Relaxed point defects in Bi2TeO5 (Aem2)

Each is one defect in a periodic cell, named by the atoms that it adds and removes. Nearby atoms may have rearranged, and its site needn't be the most stable one. Unless it was free, the lattice is the bulk crystal's, which may come from another functional.

One O vacancy (Bi24O59Te12, charge +2), relaxed in r2SCAN+rVV10:
95
Lattice="-11.541 0 0 0 8.2212 8.2459 0 8.2212 -8.2459" pbc="T T T"
Bi -1.512 6.563 -5.726
Te -7.253 6.928 -5.744
Te -4.288 9.512 -5.745
Bi -10.029 9.876 -5.725
O -8.694 7.542 -4.73
O -2.857 8.888 -4.722
O -11.538 5.475 -4.461
O -6.442 5.777 -4.475
O -5.101 10.664 -4.477
O 0 10.969 -4.462
O -3.304 5.777 -4.156
O -11.536 8.224 -4.228
O -8.242 10.666 -4.152
O -9.183 4.242 -3.633
O -2.356 12.186 -3.634
Bi -10.33 6.847 -3.038
Te -4.188 6.951 -2.959
Te -7.346 9.49 -2.965
Bi -1.207 9.595 -3.038
Bi -7.242 4.15 -2.91
Bi -1.313 4.088 -2.88
Bi -4.298 12.291 -2.91
Bi -10.225 12.354 -2.88
O -2.652 7.517 -2.072
O -8.877 8.915 -2.071
O -5.016 2.385 -1.751
O -0.103 2.688 -1.728
O -0.196 5.523 -1.694
O -4.816 5.699 -1.703
O -6.717 10.74 -1.708
O -11.34 10.915 -1.698
O -11.438 13.749 -1.723
O -6.528 14.055 -1.749
O -8.183 2.6 -1.354
O -11.54 8.221 -1.37
O -3.358 13.843 -1.357
O -8.215 5.61 -1.315
O -3.323 10.837 -1.307
O -2.349 3.715 -0.855
O -9.191 12.72 -0.853
Bi -1.426 1.565 -0.375
Bi -10.112 14.873 -0.371
Te -7.244 1.321 -0.348
Te -4.293 15.119 -0.345
Bi -1.229 6.842 -0.199
Te -7.331 6.851 -0.229
Bi -10.308 9.598 -0.201
Te -4.211 9.592 -0.229
Bi -4.306 4.003 -0.142
Bi -10.236 4.051 -0.134
Bi -7.232 12.438 -0.142
Bi -1.304 12.388 -0.133
O -8.692 0.706 0.668
O -8.831 7.505 0.66
O -2.715 8.93 0.66
O -2.841 15.727 0.669
O -6.411 2.418 0.938
O -5.126 14.02 0.94
O -11.403 2.505 0.98
O -0.137 13.932 0.981
O -11.312 5.522 1.063
O -6.641 5.701 1.092
O -4.901 10.738 1.095
O -0.226 10.916 1.059
O -3.352 5.547 1.385
O -11.538 8.221 1.385
O -8.189 10.9 1.396
O -3.339 2.548 1.477
O -8.193 13.894 1.467
O -9.158 3.679 1.883
O -2.38 12.759 1.887
Te -4.216 6.837 2.441
Te -7.315 9.607 2.441
Bi -7.16 3.991 2.584
Bi -10.279 6.86 2.563
Bi -1.258 9.578 2.562
Bi -4.379 12.449 2.587
Bi -1.324 4.127 2.691
Bi -10.215 12.316 2.69
O -2.685 7.427 3.328
O -8.84 9.004 3.332
O -0.147 5.566 3.832
O -4.964 5.747 3.786
O -6.565 10.695 3.785
O -11.39 10.873 3.827
O -8.106 5.514 4.071
O 0.001 8.221 4.101
O -3.43 10.933 4.08
Te -7.29 6.844 5.11
Te -4.252 9.599 5.108
Bi -1.272 6.895 5.324
Bi -10.266 9.546 5.321
O -8.891 7.359 5.951
O -2.659 9.073 5.955
O -11.539 8.22 6.863

One Bi vacancy (Bi23O60Te12, charge -3), loosely relaxed in r2SCAN+rVV10:
95
Lattice="-11.541 0 0 0 8.2212 8.2459 0 8.2212 -8.2459" pbc="T T T"
O -8.531 8.892 -7.41
O -11.514 8.182 -6.872
Bi -1.278 6.791 -5.767
Te -7.296 6.948 -5.757
Te -4.258 9.527 -5.809
Bi -10.238 9.575 -5.707
O -2.646 8.971 -4.986
O -8.841 7.47 -4.843
O -11.383 5.555 -4.526
O -0.193 10.843 -4.548
O -6.574 5.805 -4.427
O -4.955 10.508 -4.379
O -3.415 5.683 -4.147
O -11.516 8.211 -4.12
O -8.584 10.688 -3.843
O -2.432 12.306 -3.721
O -9.162 4.121 -3.589
Te -4.34 6.925 -3.081
Bi -10.343 6.764 -2.956
Te -7.422 9.523 -3.003
Bi -1.282 9.614 -3.038
Bi -4.405 12.325 -3.048
Bi -10.155 12.311 -2.885
Bi -7.208 4.122 -2.846
Bi -1.523 4.104 -2.792
O -2.868 7.573 -2.134
O -8.702 8.662 -1.935
O -5.067 2.443 -1.801
O -0.302 2.617 -1.83
O -0.357 5.616 -1.814
O -5.045 5.757 -1.799
O -6.634 10.657 -1.702
O -11.395 10.843 -1.74
O -11.383 13.813 -1.744
O -6.611 14.01 -1.709
O -0.007 8.188 -1.403
O -3.427 10.863 -1.419
O -3.449 13.785 -1.404
O -8.052 5.588 -1.209
O -8.075 2.66 -1.131
O -2.513 4.013 -0.875
O -9.187 12.407 -0.878
Te -7.139 1.255 -0.283
Te -7.127 6.969 -0.306
Te -4.263 9.586 -0.34
Te -4.232 15.111 -0.349
Bi -1.253 1.412 -0.238
Bi -1.293 6.881 -0.202
Bi -10.325 9.571 -0.2
Bi -7.239 12.354 -0.191
Bi -10.29 15.036 -0.243
Bi -1.325 12.325 -0.137
Bi -10.072 4.144 -0.044
Bi -4.467 4.081 -0.043
O -2.669 15.634 0.524
O -2.73 9.048 0.566
O -8.574 7.508 0.768
O -11.249 2.583 0.917
O -11.439 5.588 0.897
O -6.118 2.202 0.967
O -6.132 6.019 0.963
O -5 10.705 0.989
O -0.147 10.922 1.008
O -0.155 13.764 0.984
O -5.016 14.07 1.015
O -11.533 8.238 1.28
O -3.391 5.539 1.426
O -8.131 13.885 1.411
O -3.403 2.67 1.464
O -8.188 10.808 1.459
O -2.408 12.47 1.806
O -9.262 4.488 1.853
Bi -9.998 6.462 2.43
Te -4.242 6.895 2.414
Te -7.26 9.538 2.485
Bi -1.194 9.53 2.527
Bi -4.339 12.367 2.532
Bi -1.364 4.108 2.616
Bi -10.164 12.337 2.656
O -2.613 7.422 3.233
O -8.685 8.909 3.504
O -0.149 5.527 3.733
O -11.304 10.853 3.692
O -4.929 5.907 3.843
O -6.495 10.686 3.779
O -3.415 10.814 4.09
O -0.06 8.292 4.165
O -8.55 5.734 4.393
Bi -1.257 6.819 5.194
Te -7.41 6.926 5.238
Te -4.309 9.545 5.152
Bi -10.317 9.643 5.273
O -2.818 8.936 6.105
O -8.709 7.734 6.321
O 0 8.244 6.886

One Bi vacancy (Bi23O60Te12, charge -2, atomic moments summing to 0.9 μB), loosely relaxed in r2SCAN+rVV10:
95
Lattice="-11.541 0 0 0 8.2212 8.2459 0 8.2212 -8.2459" pbc="T T T"
O -8.546 8.875 -7.427
O -11.508 8.179 -6.877
Bi -1.287 6.781 -5.772
Te -7.302 6.938 -5.758
Te -4.244 9.53 -5.792
Bi -10.236 9.568 -5.73
O -2.627 8.989 -4.964
O -8.846 7.47 -4.851
O -11.386 5.552 -4.527
O -0.131 10.877 -4.51
O -6.579 5.798 -4.428
O -4.944 10.522 -4.371
O -3.413 5.694 -4.134
O -11.516 8.218 -4.126
O -8.66 10.845 -3.811
O -2.403 12.317 -3.709
O -9.167 4.12 -3.589
Te -4.34 6.933 -3.067
Bi -10.341 6.767 -2.967
Te -7.478 9.622 -3.039
Bi -1.282 9.608 -3.041
Bi -4.377 12.331 -3.038
Bi -10.199 12.328 -2.864
Bi -7.216 4.123 -2.845
Bi -1.517 4.101 -2.79
O -2.863 7.593 -2.135
O -8.719 8.72 -1.981
O -5.053 2.428 -1.802
O -0.286 2.616 -1.832
O -0.363 5.63 -1.814
O -5.03 5.762 -1.78
O -11.373 10.864 -1.76
O -6.643 10.674 -1.716
O -11.363 13.806 -1.744
O -6.632 13.996 -1.72
O -0.014 8.214 -1.4
O -3.411 10.853 -1.415
O -3.424 13.804 -1.389
O -8.065 5.591 -1.224
O -8.095 2.659 -1.131
O -2.502 3.986 -0.874
O -9.18 12.396 -0.907
Te -7.15 1.254 -0.291
Bi -1.269 1.419 -0.259
Te -7.132 6.963 -0.318
Te -4.254 9.586 -0.331
Te -4.234 15.121 -0.342
Bi -1.3 6.886 -0.208
Bi -10.307 9.55 -0.178
Bi -7.233 12.353 -0.166
Bi -10.281 15.067 -0.212
Bi -10.081 4.141 -0.056
Bi -1.35 12.323 -0.113
Bi -4.458 4.067 -0.042
O -2.687 15.662 0.549
O -2.726 9.044 0.576
O -8.602 7.525 0.724
O -11.267 2.586 0.929
O -11.463 5.577 0.919
O -6.127 2.19 0.966
O -6.161 6.031 0.976
O -4.99 10.723 0.985
O -0.159 10.904 0.992
O -0.158 13.77 0.974
O -5.025 14.063 1.008
O -11.507 8.224 1.287
O -3.387 5.52 1.418
O -8.185 10.81 1.447
O -8.144 13.877 1.406
O -3.385 2.665 1.469
O -9.243 4.493 1.82
O -2.404 12.507 1.821
Bi -9.985 6.462 2.397
Te -4.218 6.879 2.418
Te -7.26 9.539 2.481
Bi -1.187 9.512 2.524
Bi -4.343 12.372 2.543
Bi -1.335 4.103 2.625
Bi -10.159 12.337 2.665
O -2.564 7.365 3.222
O -8.692 8.902 3.481
O -11.304 10.844 3.686
O -0.046 5.447 3.807
O -6.506 10.682 3.78
O -4.917 5.907 3.851
O -3.413 10.802 4.083
O -0.047 8.273 4.158
O -8.672 5.646 4.45
Te -4.308 9.534 5.143
Bi -1.25 6.824 5.201
Te -7.464 6.853 5.218
Bi -10.302 9.638 5.26
O -2.805 8.913 6.078
O -8.708 7.719 6.304
O -0.011 8.224 6.879

One Te vacancy (Bi24O60Te11, charge -4), loosely relaxed in r2SCAN+rVV10:
95
Lattice="-11.541 0 0 0 8.2212 8.2459 0 8.2212 -8.2459" pbc="T T T"
O -0.041 8.2 -6.918
Te -7.4 6.892 -5.772
Te -4.287 9.575 -5.813
Bi -1.256 6.812 -5.712
Bi -10.183 9.601 -5.631
O -8.95 7.432 -4.9
O -2.75 8.988 -4.929
O -11.482 5.462 -4.506
O -4.99 10.679 -4.483
O -0.147 10.878 -4.498
O -8.645 10.991 -4.511
O -6.67 5.762 -4.446
O -3.443 5.715 -4.234
O -11.533 8.212 -4.115
O -9.211 3.928 -3.593
O -2.379 12.275 -3.637
Te -4.287 6.947 -3.102
Bi -1.252 9.611 -2.962
Bi -10.047 12.224 -2.952
Bi -7.27 4.096 -2.876
Bi -10.208 6.902 -2.87
Bi -4.365 12.222 -2.863
Bi -1.406 4.172 -2.812
O -2.718 7.447 -2.236
O -5.008 5.76 -1.85
O -11.265 10.789 -1.826
O -5.055 2.4 -1.68
O -0.254 2.679 -1.749
O -0.192 5.567 -1.692
O -8.834 8.305 -1.715
O -11.266 13.801 -1.735
O -6.491 13.954 -1.712
O -0.057 8.212 -1.405
O -3.227 10.854 -1.38
O -8.177 2.556 -1.319
O -8.206 5.618 -1.261
O -5.815 10.806 -1.344
O -3.394 13.793 -1.297
O -8.883 11.749 -1.129
O -2.476 4.289 -0.878
Te -7.32 7.086 -0.426
Bi -10.061 9.55 -0.359
Te -4.34 9.655 -0.387
Te -7.271 1.31 -0.258
Te -4.256 15.112 -0.294
Bi -1.222 1.403 -0.161
Bi -10.209 4.189 -0.169
Bi -1.336 6.873 -0.225
Bi -7.065 12.162 -0.167
Bi -10.315 15.105 -0.192
Bi -4.429 4.239 -0.138
Bi -1.317 12.297 -0.116
O -2.7 9.056 0.514
O -2.755 15.723 0.625
O -8.759 0.708 0.689
O -6.322 6.005 0.845
O -8.555 7.658 0.897
O -11.24 2.657 1.003
O -11.43 5.583 0.959
O -0.16 10.917 1.036
O -0.166 13.775 1.008
O -6.598 2.479 1.053
O -5.027 14.051 1.056
O -4.926 10.55 1.193
O -3.444 2.622 1.343
O -0.045 8.167 1.339
O -8.047 10.722 1.428
O -8.249 13.865 1.39
O -3.452 5.59 1.456
O -9.091 4.69 1.65
O -2.443 12.377 1.786
Bi -10.238 6.761 2.444
Te -4.336 6.936 2.44
Bi -1.315 9.566 2.392
Te -7.252 9.458 2.55
Bi -4.358 12.329 2.567
Bi -7.358 4.081 2.661
Bi -1.387 4.084 2.685
Bi -10.267 12.297 2.663
O -2.776 7.459 3.361
O -8.801 8.962 3.462
O -0.182 5.547 3.71
O -11.436 10.841 3.748
O -5.111 5.898 3.797
O -6.532 10.623 3.87
O -0.012 8.205 4.143
O -8.2 5.686 4.244
O -3.413 10.892 4.21
Te -4.264 9.562 5.228
Bi -10.322 9.667 5.233
Bi -1.204 6.789 5.258
Te -7.227 6.915 5.269
O -2.762 8.971 6.164
O -8.663 7.565 6.272
O -0.025 8.25 6.885

One Te vacancy (Bi24O60Te11, charge -3, atomic moments summing to 0.9 μB), loosely relaxed in r2SCAN+rVV10:
95
Lattice="-11.541 0 0 0 8.2212 8.2459 0 8.2212 -8.2459" pbc="T T T"
O -0.014 8.195 -6.909
Te -4.282 9.588 -5.824
Bi -1.253 6.8 -5.733
Te -7.406 6.913 -5.741
Bi -10.187 9.606 -5.646
O -8.971 7.467 -4.894
O -2.75 8.989 -4.936
O -8.593 10.948 -4.678
O -11.414 5.5 -4.505
O -4.98 10.709 -4.508
O -0.143 10.876 -4.496
O -6.697 5.785 -4.407
O -3.427 5.709 -4.18
O -0.002 8.213 -4.114
O -9.202 3.915 -3.608
O -2.369 12.27 -3.614
Te -4.289 6.964 -3.084
Bi -1.27 9.622 -2.969
Bi -7.266 4.081 -2.876
Bi -10.259 6.878 -2.908
Bi -10.066 12.238 -2.935
Bi -4.366 12.219 -2.858
Bi -1.41 4.156 -2.843
O -2.732 7.504 -2.216
O -0.267 2.665 -1.763
O -5.021 5.814 -1.801
O -11.288 10.81 -1.81
O -11.219 13.779 -1.754
O -5.043 2.405 -1.677
O -0.196 5.58 -1.73
O -8.699 8.197 -1.652
O -6.491 13.941 -1.707
O -0.02 8.222 -1.415
O -3.222 10.824 -1.367
O -8.189 2.542 -1.343
O -8.263 5.579 -1.271
O -5.822 10.81 -1.337
O -3.393 13.778 -1.274
O -8.905 11.756 -1.108
O -2.461 4.291 -0.913
Te -7.444 7.058 -0.42
Te -4.361 9.657 -0.366
Te -7.28 1.319 -0.259
Bi -10.113 9.588 -0.319
Te -4.244 15.108 -0.278
Bi -1.223 1.382 -0.171
Bi -10.24 4.188 -0.181
Bi -4.404 4.224 -0.163
Bi -1.337 6.889 -0.235
Bi -7.069 12.169 -0.165
Bi -10.285 15.101 -0.192
Bi -1.32 12.301 -0.123
O -2.747 9.015 0.554
O -2.727 15.719 0.622
O -8.772 0.73 0.698
O -6.439 5.958 0.864
O -8.621 7.653 0.928
O -6.594 2.526 1.012
O -11.234 2.644 1.007
O -11.463 5.577 0.957
O -0.147 10.885 0.997
O -0.154 13.772 0.996
O -5.01 14.066 1.09
O -4.925 10.593 1.196
O -3.426 2.616 1.316
O -0.041 8.177 1.327
O -3.437 5.608 1.431
O -8.077 10.726 1.444
O -8.246 13.88 1.421
O -9.109 4.733 1.612
O -2.407 12.407 1.809
Bi -10.25 6.75 2.446
Bi -1.312 9.556 2.408
Te -4.299 6.934 2.457
Bi -7.346 4.134 2.568
Te -7.257 9.468 2.557
Bi -4.333 12.342 2.573
Bi -1.393 4.079 2.698
Bi -10.227 12.296 2.653
O -2.738 7.458 3.363
O -8.795 8.952 3.476
O -0.174 5.526 3.733
O -11.423 10.852 3.727
O -5.064 5.877 3.803
O -6.527 10.627 3.873
O -0.045 8.221 4.137
O -8.205 5.667 4.245
O -3.387 10.886 4.225
Te -4.254 9.559 5.234
Bi -10.323 9.667 5.222
Bi -1.204 6.784 5.266
Te -7.23 6.898 5.269
O -2.763 8.949 6.178
O -8.652 7.566 6.283
O -0.022 8.22 6.888

One interstitial O atom (Bi24O61Te12, charge -2), loosely relaxed in r2SCAN+rVV10:
97
Lattice="-11.541 0 0 0 8.2212 8.2459 0 8.2212 -8.2459" pbc="T T T"
O -11.51 8.185 -6.885
Bi -1.227 6.725 -5.792
Te -7.295 6.983 -5.766
Te -4.228 9.548 -5.802
Bi -10.257 9.553 -5.721
O -2.687 8.986 -4.915
O -8.76 7.609 -4.781
O -11.329 5.529 -4.498
O -0.131 10.869 -4.492
O -6.493 5.958 -4.411
O -5.017 10.571 -4.433
O -8.156 10.79 -4.16
O -11.52 8.218 -4.134
O -3.41 5.642 -4.033
O -2.387 12.189 -3.645
O -9.269 3.884 -3.503
Bi -7.206 3.832 -3.117
Bi -10.297 6.843 -2.956
Te -4.286 6.949 -3.017
Te -7.305 9.585 -3.001
Bi -1.239 9.621 -2.974
Bi -4.327 12.29 -2.909
Bi -1.357 4.068 -2.827
Bi -10.167 12.319 -2.824
O -2.755 7.558 -2.124
O -8.863 9.076 -2.104
O -0.178 5.535 -1.778
O -6.558 10.823 -1.793
O -11.391 13.776 -1.778
O -0.119 2.686 -1.696
O -11.328 10.878 -1.686
O -6.405 14.181 -1.668
O -4.906 2.436 -1.631
O -5.014 5.913 -1.629
O -8.103 5.555 -1.362
O -0.022 8.153 -1.414
O -3.356 10.773 -1.363
O -3.392 13.789 -1.362
O -8.177 2.68 -1.186
O -2.398 4.33 -0.855
O -9.13 12.693 -0.915
Te -4.226 15.136 -0.36
Te -7.268 1.321 -0.286
Bi -1.343 6.737 -0.283
Te -7.363 6.888 -0.312
Te -4.291 9.566 -0.269
Bi -10.139 14.933 -0.307
Bi -1.161 1.328 -0.213
Bi -4.347 4.182 -0.152
Bi -10.131 4.118 -0.115
Bi -10.277 9.5 -0.141
Bi -1.315 12.309 -0.07
Bi -7.249 12.293 -0.034
O -8.984 7.36 0.513
O -2.65 15.656 0.518
O -8.741 0.651 0.649
O -2.828 8.891 0.671
O -8.113 10.46 0.75
O -11.285 2.626 0.993
O -11.41 5.528 1.006
O -4.938 10.771 1.007
O -0.063 13.734 0.977
O -5.024 14.153 1.024
O -6.508 2.356 1.094
O -6.576 5.881 1.083
O -0.208 10.842 1.087
O -3.408 2.676 1.428
O -3.397 5.677 1.411
O -0.1 8.14 1.385
O -8.258 13.938 1.474
O -9.144 4.245 1.869
O -2.379 12.584 1.853
Bi -10.323 6.765 2.471
Te -4.282 6.933 2.482
Bi -7.201 4.127 2.59
Bi -1.294 9.532 2.576
Te -7.404 9.846 2.57
Bi -4.362 12.47 2.551
Bi -1.347 4.074 2.671
Bi -10.158 12.192 2.711
O -7.087 11.701 2.781
O -9.239 9.647 2.978
O -2.771 7.512 3.41
O -0.191 5.575 3.751
O -4.974 5.755 3.778
O -11.529 10.928 3.847
O -3.66 10.791 4.038
O -11.53 8.256 4.094
O -8.079 5.495 4.238
O -7.002 9.884 4.566
Te -7.213 6.898 5.165
Bi -10.197 9.725 5.208
Bi -1.214 6.915 5.308
Te -4.264 9.517 5.262
O -8.77 7.5 6.016
O -2.567 9.174 5.98
O -11.516 8.188 6.843

One interstitial Bi atom (Bi25O60Te12, charge +5), loosely relaxed in r2SCAN+rVV10:
97
Lattice="-11.541 0 0 0 8.2212 8.2459 0 8.2212 -8.2459" pbc="T T T"
O -2.735 7.569 -7.559
O -0.038 8.234 -6.883
Te -7.32 7.067 -5.966
Te -4.116 9.725 -5.777
Bi -10.326 9.573 -5.672
Bi -1.252 6.861 -5.625
O -8.856 7.563 -5.023
O -2.938 8.827 -4.658
O -6.409 6.083 -4.616
O -4.973 10.825 -4.529
O -11.398 5.548 -4.446
O -0.26 10.897 -4.429
O -3.473 5.665 -4.274
O -11.464 8.233 -4.179
O -8.22 10.861 -4.069
O -9.081 4.483 -3.675
Te -7.249 9.538 -3.175
Bi -10.126 6.711 -3.012
Te -4.167 6.927 -3.031
Bi -4.376 12.486 -2.998
Bi -7.203 4.194 -2.866
Bi -1.195 9.452 -2.874
Bi -1.261 4.075 -2.816
Bi -10.213 12.278 -2.812
O -2.47 7.214 -2.321
O -8.617 8.871 -2.106
O -6.359 10.614 -1.852
O -0.179 2.582 -1.685
O -4.884 5.752 -1.723
O -11.398 10.829 -1.71
O -3.405 10.882 -1.668
O -11.506 13.647 -1.662
O -6.628 13.868 -1.729
O -11.489 5.465 -1.62
O -8.123 2.688 -1.509
O -4.961 2.407 -1.413
O -11.462 8.164 -1.429
O -8.164 5.62 -1.283
O -3.296 13.864 -1.305
O -2.287 4.397 -0.906
Te -4.474 9.578 -0.886
O -9.202 12.161 -0.853
Te -4.158 15.251 -0.378
Te -7.42 1.425 -0.288
Bi -1.231 6.741 -0.318
Te -7.195 6.875 -0.272
Bi -10.152 9.585 -0.259
Bi -1.317 1.263 -0.196
Bi -4.216 4.208 -0.172
Bi -7.255 12.306 -0.195
Bi -10.408 14.971 -0.188
Bi -10.285 4.022 -0.084
Bi -1.326 12.216 -0.111
O -2.985 9.074 0.299
O -9.12 1.056 0.409
O -5.246 10.488 0.589
O -8.626 7.487 0.758
O -6.36 5.709 0.966
O -5.042 14.262 1.033
O -6.737 2.509 1.066
O -0.064 5.386 1.139
O -0.007 10.896 1.057
O -0.351 13.738 1.072
O -0.084 2.783 1.206
O -11.292 8.161 1.315
O -8.088 13.851 1.357
O -3.075 5.452 1.592
O -8.326 10.757 1.571
O -2.912 2.769 1.669
O -2.873 11.955 1.729
O -9.2 4.447 1.859
Bi -3.664 10.013 2.16
Te -4.178 6.777 2.394
Bi -10.057 6.61 2.499
Bi -1.252 4.101 2.609
Bi -7.234 4.183 2.573
Te -7.325 9.519 2.562
Bi -0.749 9.484 2.616
Bi -10.093 12.39 2.62
Bi -4.762 12.864 2.603
O -2.839 7.623 3.398
O -8.659 8.781 3.645
O -0.093 5.489 3.749
O -5.125 5.885 3.727
O -6.494 10.738 3.762
O -11.07 10.8 3.788
O -8.204 5.701 4.123
O -11.461 8.155 4.163
O -2.441 4.512 4.367
O -3.233 10.819 4.56
Bi -1.328 6.686 5.222
Te -7.367 6.897 5.297
Bi -10.212 9.428 5.448
Te -4.3 9.557 5.435
O -8.94 7.338 6.21
O -2.943 8.654 6.383
O -0.082 8.109 6.874

One interstitial Bi atom (Bi25O60Te12, charge +3), loosely relaxed in r2SCAN+rVV10:
97
Lattice="-11.541 0 0 0 8.2212 8.2459 0 8.2212 -8.2459" pbc="T T T"
O -0.043 8.215 -6.888
Te -7.319 6.901 -5.891
Te -4.309 9.534 -5.79
Bi -1.315 6.878 -5.689
Bi -10.309 9.583 -5.739
O -8.901 7.39 -5.031
O -2.769 8.943 -4.902
O -6.483 5.891 -4.542
O -0.184 10.83 -4.513
O -11.48 5.542 -4.448
O -5.073 10.587 -4.417
O -0.069 8.18 -4.175
O -3.366 5.611 -4.096
O -8.094 10.899 -4.103
O -2.387 12.173 -3.653
O -9.123 4.486 -3.589
Te -4.256 6.916 -3.056
Te -7.228 9.549 -3.143
Bi -10.287 6.782 -2.977
Bi -1.34 9.583 -3.031
Bi -7.163 4.309 -2.862
Bi -4.308 12.349 -2.91
Bi -10.227 12.352 -2.935
Bi -1.392 4.113 -2.784
O -8.815 8.989 -2.293
O -2.758 7.496 -2.115
O -11.447 10.941 -1.84
O -11.335 13.829 -1.773
O -0.17 2.661 -1.684
O -0.103 5.49 -1.709
O -5.044 5.806 -1.745
O -6.475 10.528 -1.717
O -6.602 13.895 -1.7
O -4.919 2.431 -1.553
O -8.004 2.703 -1.392
O -11.522 8.247 -1.385
O -3.268 13.852 -1.393
O -8.17 5.713 -1.323
O -3.461 10.871 -1.282
O -9.161 12.001 -0.958
O -2.374 4.147 -0.854
Bi -10.112 9.805 -0.618
Te -4.436 9.583 -0.355
Te -4.219 15.107 -0.36
Te -7.293 1.377 -0.277
Bi -10.281 4.021 -0.256
Bi -1.354 1.391 -0.189
Te -7.276 6.948 -0.232
Bi -1.245 6.892 -0.162
Bi -7.217 12.262 -0.179
Bi -4.322 4.168 -0.139
Bi -1.344 12.275 -0.109
Bi -10.347 15.049 -0.149
O -8.962 0.919 0.437
O -2.945 8.957 0.643
O -2.764 15.772 0.602
O -8.785 7.504 0.715
O -11.382 5.464 0.92
O -11.391 2.652 1.018
O -6.517 5.786 1.034
O -5.193 10.627 1.03
O -0.206 10.72 1
O -0.245 13.759 1.028
O -4.97 14.007 0.971
O -6.61 2.423 1.131
O -8.135 13.769 1.329
O -3.441 2.642 1.459
O -3.294 5.68 1.487
O -8.13 10.742 1.546
O -0.53 8.014 1.688
O -2.519 11.981 1.757
O -9.148 4.253 1.905
Bi -10.042 6.172 2.434
Bi -10.347 9.199 2.402
Bi -1.879 9.772 2.353
Te -4.331 6.911 2.454
Bi -1.437 4.02 2.625
Bi -7.119 4.122 2.621
Te -7.003 9.647 2.586
Bi -4.423 12.408 2.613
Bi -10.119 12.505 2.746
O -2.987 7.748 3.468
O -0.124 5.422 3.738
O -5.034 5.77 3.781
O -8.378 9.039 3.762
O -11.037 10.748 3.764
O -6.314 10.921 3.763
O -8.177 5.662 4.152
O -3.462 10.874 4.186
O -11.058 8.135 4.254
Bi -1.101 6.913 5.182
Te -7.283 6.892 5.279
Te -4.241 9.57 5.299
Bi -10.127 9.536 5.63
O -2.634 9.029 6.083
O -8.78 7.459 6.244
O -0.033 8.226 6.906

One interstitial Bi atom (Bi25O60Te12, charge +4, atomic moments summing to 0.9 μB), loosely relaxed in r2SCAN+rVV10:
97
Lattice="-11.541 0 0 0 8.2212 8.2459 0 8.2212 -8.2459" pbc="T T T"
O -0.043 8.213 -6.892
Te -7.305 6.91 -5.877
Te -4.313 9.534 -5.78
Bi -1.318 6.888 -5.683
Bi -10.304 9.582 -5.743
O -8.884 7.407 -5.009
O -2.777 8.935 -4.886
O -6.451 5.92 -4.524
O -0.181 10.832 -4.513
O -11.481 5.544 -4.444
O -5.081 10.583 -4.406
O -0.06 8.189 -4.182
O -3.369 5.593 -4.08
O -8.099 10.894 -4.094
O -9.106 4.549 -3.608
O -2.383 12.151 -3.648
Te -7.238 9.55 -3.124
Bi -10.271 6.796 -2.991
Te -4.234 6.902 -3.029
Bi -1.343 9.595 -3.046
Bi -7.165 4.327 -2.855
Bi -10.242 12.348 -2.934
Bi -4.305 12.345 -2.913
Bi -1.398 4.108 -2.792
O -8.831 8.988 -2.274
O -2.712 7.444 -2.087
O -11.455 10.928 -1.831
O -11.358 13.816 -1.761
O -0.166 2.662 -1.694
O -0.13 5.513 -1.709
O -5.04 5.799 -1.729
O -6.486 10.532 -1.696
O -6.608 13.887 -1.702
O -4.913 2.431 -1.57
O -8.011 2.71 -1.402
O -11.516 8.234 -1.393
O -3.254 13.842 -1.379
O -8.172 5.719 -1.304
O -3.473 10.877 -1.272
O -9.179 11.993 -0.952
O -2.374 4.142 -0.862
Bi -10.124 9.804 -0.599
Te -4.21 15.101 -0.353
Te -7.295 1.381 -0.289
Te -4.441 9.59 -0.341
Bi -1.359 1.391 -0.187
Bi -10.268 4.009 -0.247
Bi -1.221 6.864 -0.21
Te -7.279 6.954 -0.211
Bi -7.231 12.267 -0.19
Bi -4.322 4.156 -0.137
Bi -1.341 12.288 -0.118
Bi -10.355 15.044 -0.148
O -8.968 0.922 0.419
O -2.76 15.775 0.607
O -8.787 7.523 0.742
O -2.946 8.982 0.666
O -11.382 5.453 0.914
O -11.389 2.647 1.015
O -5.228 10.632 1.038
O -0.178 10.75 1.028
O -0.255 13.764 1.035
O -4.966 14.006 0.98
O -6.607 2.421 1.121
O -6.517 5.792 1.053
O -8.124 13.764 1.363
O -3.437 2.642 1.474
O -3.27 5.685 1.463
O -8.192 10.714 1.533
O -0.462 8.035 1.597
O -2.542 11.967 1.753
O -9.143 4.247 1.892
Bi -10.034 6.16 2.432
Te -4.299 6.913 2.444
Bi -10.348 9.215 2.441
Bi -1.891 9.834 2.358
Te -7.012 9.642 2.54
Bi -1.442 4.021 2.622
Bi -7.112 4.111 2.619
Bi -4.446 12.417 2.62
Bi -10.098 12.549 2.726
O -2.93 7.741 3.437
O -0.134 5.433 3.733
O -8.437 9.001 3.679
O -5.002 5.774 3.772
O -10.962 10.771 3.769
O -6.366 10.895 3.755
O -8.182 5.641 4.146
O -11.096 8.163 4.246
O -3.466 10.85 4.159
Bi -1.125 6.906 5.185
Te -7.294 6.873 5.271
Te -4.24 9.556 5.294
Bi -10.132 9.517 5.664
O -2.63 9.02 6.076
O -8.796 7.44 6.226
O -0.038 8.221 6.905
